Relaxed point defects in MgB2 (P6/mmm)

Each is one defect in a periodic cell, named by the atoms that it adds and removes. Nearby atoms may have rearranged, and its site needn't be the most stable one. Unless it was free, the lattice is the bulk crystal's, which may come from another functional.

Y in place of one Mg atom (B48Mg23Y), relaxed in r2SCAN:
72
Lattice="6.1355 0 -7.0274 -3.0677 5.3135 -7.0274 3.0677 5.3135 7.0274" pbc="T T T"
Mg 3.071 5.315 -10.526
B 3.072 3.543 -8.772
B 1.536 4.431 -8.771
B 4.605 4.428 -8.771
B 1.536 6.2 -8.771
B 4.605 6.202 -8.772
B 3.073 7.087 -8.772
Mg 1.537 2.658 -7.026
Mg 4.594 2.679 -7.023
Mg 0.027 5.315 -7.023
Mg 3.071 5.315 -7.021
Mg 4.594 7.952 -7.023
B 3.061 1.779 -5.252
B 0.014 3.538 -5.252
B 3.071 3.544 -5.267
B 6.139 3.556 -5.252
B 1.537 4.43 -5.267
B 4.606 4.43 -5.267
B 1.537 6.201 -5.267
B 4.605 6.201 -5.267
B 0.014 7.093 -5.252
B 3.071 7.087 -5.267
B 6.139 7.075 -5.252
B 3.061 8.852 -5.252
B 4.58 0.9 -5.222
B 6.141 1.802 -5.222
B -1.506 4.414 -5.222
B -1.507 6.217 -5.222
B 6.14 8.829 -5.222
B 4.58 9.73 -5.222
Mg 3.071 0.002 -3.512
Mg -1.531 2.658 -3.512
Mg 1.539 2.662 -3.52
Mg 4.603 2.662 -3.505
Mg 0.007 5.316 -3.505
Mg 3.071 5.315 -3.512
Mg 6.136 5.316 -3.52
Mg 1.539 7.969 -3.52
Mg 4.603 7.969 -3.505
B 1.562 0.9 -1.803
B 0.002 1.801 -1.803
B 3.082 1.779 -1.773
B 3.071 3.544 -1.758
B 6.129 3.538 -1.773
B 0.003 3.556 -1.773
B 1.537 4.43 -1.758
B 4.606 4.429 -1.758
B 7.649 4.415 -1.803
B 1.537 6.201 -1.758
B 4.605 6.201 -1.758
B 7.649 6.216 -1.803
B 0.003 7.075 -1.773
B 3.072 7.087 -1.758
B 6.129 7.093 -1.773
B 0.002 8.83 -1.803
B 3.082 8.852 -1.773
B 1.563 9.731 -1.803
Y 0.004 0.002 0.002
Mg 1.549 2.679 -0.002
Mg 4.605 2.659 0.001
Mg 0.003 5.316 0.001
Mg 3.071 5.315 -0.004
Mg 6.116 5.315 -0.002
Mg 1.549 7.952 -0.002
B 3.07 3.543 1.746
B 1.538 4.428 1.746
B 4.607 4.431 1.747
B 1.537 6.203 1.746
B 4.606 6.2 1.747
B 3.07 7.087 1.746
Mg 1.537 2.659 3.516
Mg 3.071 5.315 3.5

One Mg vacancy (B48Mg23), relaxed in r2SCAN:
71
Lattice="6.1355 0 -7.0274 -3.0677 5.3135 -7.0274 3.0677 5.3135 7.0274" pbc="T T T"
Mg 0.004 5.315 -10.539
Mg 3.071 5.315 -10.543
B 3.082 3.546 -8.767
B 1.525 4.426 -8.767
B 4.596 4.421 -8.768
B 1.543 6.204 -8.767
B 4.614 6.209 -8.767
B 3.064 7.083 -8.767
Mg 4.642 2.594 -7.025
Mg 1.538 2.659 -7.026
Mg -0.07 5.316 -7.024
Mg 3.071 5.315 -7.02
Mg 4.642 8.036 -7.024
B 3.093 1.778 -5.269
B -0.016 3.541 -5.269
B 3.063 3.536 -5.275
B 6.126 3.529 -5.269
B 1.547 4.439 -5.275
B 4.618 4.434 -5.275
B 1.52 6.192 -5.275
B 4.595 6.199 -5.276
B 0.01 7.09 -5.269
B 3.089 7.098 -5.275
B 6.154 7.103 -5.269
B 3.067 8.855 -5.27
B 4.601 0.876 -5.227
B 6.151 1.771 -5.226
B -1.524 4.443 -5.228
B -1.555 6.187 -5.232
B 6.126 8.86 -5.228
B 4.632 9.758 -5.232
Mg -1.53 2.659 -3.514
Mg 1.539 2.662 -3.52
Mg 4.603 2.662 -3.505
Mg 0.007 5.316 -3.505
Mg 3.071 5.316 -3.513
Mg 6.135 5.315 -3.52
Mg 1.539 7.969 -3.521
Mg 4.603 7.969 -3.505
B 1.538 0.888 -1.797
B -0.006 1.756 -1.796
B 3.054 1.764 -1.755
B 0.013 3.54 -1.755
B 6.155 3.553 -1.755
B 4.599 4.426 -1.75
B 7.671 4.43 -1.797
B 1.544 6.21 -1.75
B 4.618 6.203 -1.75
B 7.692 6.199 -1.795
B -0.007 7.09 -1.754
B 3.058 7.085 -1.751
B 6.136 7.077 -1.755
B 0.012 8.874 -1.795
B 3.072 8.867 -1.755
B 1.517 9.744 -1.795
B 3.076 3.546 -1.75
B 1.527 4.42 -1.75
Mg 1.5 2.594 0
Mg 4.605 2.659 0.001
Mg 0.003 5.315 0.002
Mg 3.071 5.315 -0.004
Mg 6.212 5.315 0.001
Mg 1.5 8.037 -0.001
B 3.056 3.535 1.743
B 1.55 4.434 1.741
B 4.622 4.439 1.743
B 1.526 6.197 1.742
B 4.597 6.194 1.741
B 3.083 7.095 1.742
Mg 1.537 2.659 3.516
Mg 3.071 5.315 3.518

One B vacancy (B47Mg24), relaxed in r2SCAN:
71
Lattice="6.1355 0 -7.0274 -3.0677 5.3135 -7.0274 3.0677 5.3135 7.0274" pbc="T T T"
Mg 3.071 5.325 -14.026
Mg 3.072 5.325 -10.568
B 3.074 3.546 -8.783
B 1.541 4.431 -8.788
B 4.605 4.43 -8.783
B 1.538 6.199 -8.797
B 4.605 6.202 -8.798
B 3.072 7.087 -8.821
Mg 0.03 5.3 -7.056
Mg 1.535 2.66 -7.025
Mg 4.613 2.654 -6.998
Mg 3.069 5.316 -7.032
Mg 4.605 7.97 -7.032
B 4.421 0.781 -5.269
B 3.095 1.788 -5.268
B 0.023 3.544 -5.265
B 3.062 3.55 -5.269
B 6.139 3.757 -5.269
B -1.555 4.443 -5.268
B 1.537 4.43 -5.269
B 4.604 4.402 -5.27
B -1.346 6.095 -5.269
B 1.548 6.185 -5.273
B 4.614 6.218 -5.273
B -0.02 7.102 -5.27
B 3.071 7.087 -5.278
B 6.139 7.087 -5.269
B 6.139 8.847 -5.269
B 3.052 8.857 -5.273
B 4.63 9.757 -5.27
Mg -1.531 2.657 -3.506
Mg 1.536 2.66 -3.506
Mg 4.613 2.654 -3.54
Mg 0.03 5.301 -3.483
Mg 3.069 5.316 -3.514
Mg 6.139 5.346 -3.482
Mg 1.539 7.974 -3.514
Mg 4.605 7.97 -3.514
Mg 3.045 10.613 -3.482
B 3.072 1.775 -1.756
B 3.07 3.539 -1.756
B 6.136 3.544 -1.77
B 1.539 4.427 -1.751
B 4.605 4.427 -1.76
B 7.674 4.43 -1.756
B 1.54 6.203 -1.755
B 4.601 6.203 -1.756
B 0.002 7.089 -1.76
B 3.072 7.087 -1.756
B 6.142 7.089 -1.751
B -0.001 8.86 -1.756
B 3.07 8.853 -1.756
B 1.535 9.744 -1.751
B 1.536 0.885 -1.741
B 0.004 1.773 -1.718
B 0.005 3.544 -1.741
B 7.671 6.202 -1.741
Mg 1.53 2.654 0.029
Mg 4.607 2.66 -0.005
Mg 0.004 5.346 -0.029
Mg 3.074 5.316 0.003
Mg 6.113 5.301 -0.029
Mg 1.537 7.97 0.002
B 3.081 3.55 1.758
B 1.538 4.402 1.759
B 4.605 4.43 1.758
B 1.529 6.219 1.762
B 4.595 6.185 1.762
B 3.071 7.087 1.766
Mg 1.529 2.654 3.487
Mg 3.073 5.316 3.521
